Relaxed structures: P63/mmc AuSn(10-10) on P4mm BaTiO3(100)

4 cells of AuSn(10-10) on 6 of BaTiO3(100), with [0001] along [011]; the film is strained by +1.6% and −2.1% in the plane and +0.7% along its normal. The learned potential PET-MAD placed the film on the substrate, for up to three pairs of terminations. DFT then relaxed up to 6 Å on each side of the interface, with the rest of the substrate held and the rest of the film rigid, and the same atoms of each slab alone.

The strained slab of P63/mmc AuSn(10-10) alone (32 Au and 32 Sn atoms), relaxed in r2SCAN+rVV10:
64
Lattice="3.9762 4.0379 0 -11.9285 12.1137 0 0 0 26.88" pbc="T T F"
Sn 2.63 3.354 6.685
Sn -0.353 6.383 6.685
Sn -3.335 9.411 6.685
Sn -6.315 12.44 6.684
Au 0.144 3.848 7.9
Au 2.131 5.893 7.898
Au -2.839 6.876 7.9
Au -0.852 8.922 7.899
Au -5.821 9.905 7.901
Au -3.833 11.95 7.898
Au -8.802 12.932 7.899
Au -6.816 14.98 7.899
Sn 0.639 1.34 9.044
Sn -2.344 4.368 9.044
Sn -5.325 7.397 9.044
Sn -8.308 10.425 9.044
Sn 1.118 4.896 10.336
Sn -1.865 7.924 10.336
Sn -4.847 10.953 10.336
Sn -7.829 13.98 10.335
Au 1.604 2.37 11.568
Au 3.609 4.398 11.568
Au -1.378 5.399 11.567
Au 0.626 7.427 11.569
Au -4.361 8.428 11.567
Au -2.356 10.455 11.568
Au -7.342 11.456 11.568
Au -5.338 13.484 11.568
Sn -0.878 2.886 12.825
Sn -3.86 5.914 12.825
Sn -6.842 8.943 12.825
Sn -9.824 11.971 12.825
Sn 2.603 3.39 14.031
Sn -0.379 6.418 14.031
Sn -3.361 9.447 14.031
Sn -6.343 12.475 14.031
Au 0.118 3.898 15.317
Au 2.106 5.916 15.318
Au -2.864 6.926 15.317
Au -0.876 8.944 15.318
Au -5.846 9.955 15.317
Au -3.858 11.973 15.318
Au -8.828 12.983 15.317
Au -6.84 15.001 15.318
Sn 0.615 1.372 16.523
Sn -2.367 4.401 16.523
Sn -5.349 7.429 16.523
Sn -8.332 10.457 16.523
Sn 1.127 4.888 17.835
Sn -1.855 7.917 17.835
Sn -4.837 10.945 17.835
Sn -7.819 13.973 17.835
Au 1.625 2.377 18.993
Au 3.609 4.367 18.989
Au -1.357 5.406 18.993
Au 0.627 7.396 18.989
Au -4.34 8.434 18.993
Au -2.355 10.424 18.989
Au -7.322 11.463 18.993
Au -5.337 13.453 18.989
Sn -0.863 2.867 20.182
Sn -3.845 5.896 20.182
Sn -6.827 8.924 20.182
Sn -9.809 11.953 20.182

The interface (32 Au, 30 Ba, 90 O, 32 Sn and 30 Ti atoms), relaxed in r2SCAN+rVV10:
214
Lattice="3.9762 4.0379 0 -11.9285 12.1137 0 0 0 48" pbc="T T F"
O 0.096 1.929 6.982
O -1.941 3.887 7.004
O 2.035 3.887 7.004
O -3.88 5.967 6.982
O 0.096 5.967 6.982
O -5.917 7.925 7.004
O -1.941 7.925 7.004
O -7.856 10.005 6.982
O -3.88 10.005 6.982
O -9.893 11.963 7.004
O -5.917 11.963 7.004
O -7.856 14.043 6.982
Ti -2.064 2.096 7.114
Ti 1.912 2.096 7.114
Ti -6.04 6.134 7.114
Ti -2.064 6.134 7.114
Ti -10.016 10.172 7.114
Ti -6.04 10.172 7.114
Ba -0.019 4.047 8.915
Ba 3.957 4.047 8.915
Ba -3.995 8.085 8.915
Ba -0.019 8.085 8.915
Ba -7.971 12.122 8.915
Ba -3.995 12.122 8.915
O -1.965 6.004 8.994
O 2.011 6.004 8.994
O -5.942 10.042 8.994
O -1.965 10.042 8.994
O -9.918 14.08 8.994
O -5.942 14.08 8.994
O 0.048 1.962 10.982
Ti -2.057 2.101 10.999
Ti 1.919 2.101 10.999
O -1.969 3.935 10.984
O 2.007 3.935 10.984
O -3.928 6 10.982
O 0.048 6 10.982
Ti -6.033 6.139 10.999
Ti -2.057 6.139 10.999
O -5.945 7.973 10.984
O -1.969 7.973 10.984
O -7.904 10.038 10.982
O -3.928 10.038 10.982
Ti -10.009 10.177 10.999
Ti -6.033 10.177 10.999
O -9.921 12.011 10.984
O -5.945 12.011 10.984
O -7.904 14.076 10.982
Ba 0 0.013 12.968
Ba -3.976 4.051 12.968
Ba 0 4.051 12.968
O -1.988 6.012 12.968
O 1.988 6.012 12.968
Ba -7.952 8.088 12.968
Ba -3.976 8.088 12.968
O -5.964 10.05 12.968
O -1.988 10.05 12.968
Ba -7.952 12.126 12.968
O -9.94 14.088 12.968
O -5.964 14.088 12.968
O 0 1.974 14.956
Ti -1.988 2.087 14.956
Ti 1.988 2.087 14.956
O -1.988 3.953 14.956
O 1.988 3.953 14.956
O -3.976 6.012 14.956
O 0 6.012 14.956
Ti -5.964 6.125 14.956
Ti -1.988 6.125 14.956
O -5.964 7.991 14.956
O -1.988 7.991 14.956
O -7.952 10.05 14.956
O -3.976 10.05 14.956
Ti -9.94 10.163 14.956
Ti -5.964 10.163 14.956
O -9.94 12.029 14.956
O -5.964 12.029 14.956
O -7.952 14.088 14.956
Ba 0 0.013 16.944
Ba -3.976 4.051 16.944
Ba 0 4.051 16.944
O -1.988 6.012 16.944
O 1.988 6.012 16.944
Ba -7.952 8.088 16.944
Ba -3.976 8.088 16.944
O -5.964 10.05 16.944
O -1.988 10.05 16.944
Ba -7.952 12.126 16.944
O -9.94 14.088 16.944
O -5.964 14.088 16.944
O 0 1.974 18.932
Ti -1.988 2.087 18.932
Ti 1.988 2.087 18.932
O -1.988 3.953 18.932
O 1.988 3.953 18.932
O -3.976 6.012 18.932
O 0 6.012 18.932
Ti -5.964 6.125 18.932
Ti -1.988 6.125 18.932
O -5.964 7.991 18.932
O -1.988 7.991 18.932
O -7.952 10.05 18.932
O -3.976 10.05 18.932
Ti -9.94 10.163 18.932
Ti -5.964 10.163 18.932
O -9.94 12.029 18.932
O -5.964 12.029 18.932
O -7.952 14.088 18.932
Ba -3.984 4.049 20.924
Ba -0.001 4.042 20.903
O 1.99 6.003 20.881
Ba -7.954 8.094 20.913
Ba -4.007 8.117 20.899
O -1.957 10.024 20.894
O -5.968 10.052 20.878
Ba -11.92 12.111 20.924
Ba -7.92 12.093 20.902
O -9.941 14.095 20.948
O -5.992 14.11 20.895
O -1.987 6.016 20.951
Ti 1.987 2.047 22.813
Ti -1.993 6.08 22.821
O 0.029 1.97 22.95
O 1.988 3.931 22.946
O -0.02 6.001 22.941
O -5.963 8.012 22.919
O -7.962 10.078 22.917
O -3.966 10.056 22.898
O -5.956 12.069 22.923
Ti -1.999 2.066 22.989
O -1.991 3.991 22.951
O -3.911 5.994 22.988
Ti -6.002 6.141 22.979
O -1.963 7.939 22.981
Ti -9.901 10.127 22.991
Ti -5.955 10.165 22.988
O -9.961 12.098 22.983
O -8.013 14.101 22.982
Ba 0.009 4.023 24.795
O 1.989 5.994 24.784
Ba -3.945 8.05 24.786
O -5.957 10.053 24.806
O -1.997 10.052 24.798
Ba -7.978 12.164 24.806
O -5.957 14.079 24.808
Ba 3.972 4.031 24.95
Ba -7.941 8.105 25.041
Ba -0.02 8.087 24.963
O 1.933 2.04 25.268
O -1.926 5.973 25.258
Sn 1.629 2.349 27.335
Sn -1.608 5.672 27.328
Sn -4.505 8.618 28.013
Sn -7.397 11.495 28.01
Au -0.982 2.996 28.34
Au 1.006 5.021 28.34
Au -3.931 5.95 28.736
Au -1.882 8.014 28.734
Au -10.02 12.113 28.735
Au -7.969 14.171 28.73
Au -6.976 9.005 29.077
Au -4.924 11.117 29.072
Sn -3.343 3.395 29.871
Sn 3.37 4.617 29.868
Sn -2.377 10.471 30.013
Sn -5.549 13.692 30.011
Sn 0.011 4.009 30.954
Sn -2.938 7.012 31.203
Sn -8.967 13.121 31.201
Sn -5.952 10.068 31.44
Au 0.471 1.517 32.409
Au 2.471 3.532 32.415
Au -2.449 4.488 32.416
Au -0.447 6.502 32.41
Au -5.428 7.509 32.5
Au -3.433 9.539 32.5
Au -8.472 10.595 32.499
Au -6.477 12.626 32.499
Sn 2 6.03 33.721
Sn -0.982 9.058 33.721
Sn -3.965 12.086 33.721
Sn -6.947 15.115 33.721
Sn 1.504 2.495 34.927
Sn -1.478 5.524 34.927
Sn -4.46 8.552 34.927
Sn -7.442 11.581 34.927
Au -0.981 3.004 36.213
Au 1.007 5.022 36.214
Au -3.963 6.032 36.213
Au -1.975 8.05 36.214
Au -6.945 9.061 36.213
Au -4.957 11.079 36.214
Au -9.927 12.089 36.213
Au -7.939 14.107 36.214
Sn 3.492 4.516 37.419
Sn 0.51 7.544 37.419
Sn -2.472 10.573 37.419
Sn -5.454 13.601 37.419
Sn 0.028 3.994 38.731
Sn -2.954 7.022 38.731
Sn -5.936 10.051 38.731
Sn -8.918 13.079 38.731
Au 0.526 1.483 39.888
Au 2.51 3.473 39.885
Au -2.456 4.512 39.888
Au -0.472 6.502 39.885
Au -5.438 7.54 39.888
Au -3.454 9.53 39.885
Au -8.42 10.569 39.888
Au -6.436 12.558 39.885
Sn 2.015 6.011 41.077
Sn -0.968 9.039 41.077
Sn -3.95 12.068 41.077
Sn -6.932 15.096 41.077
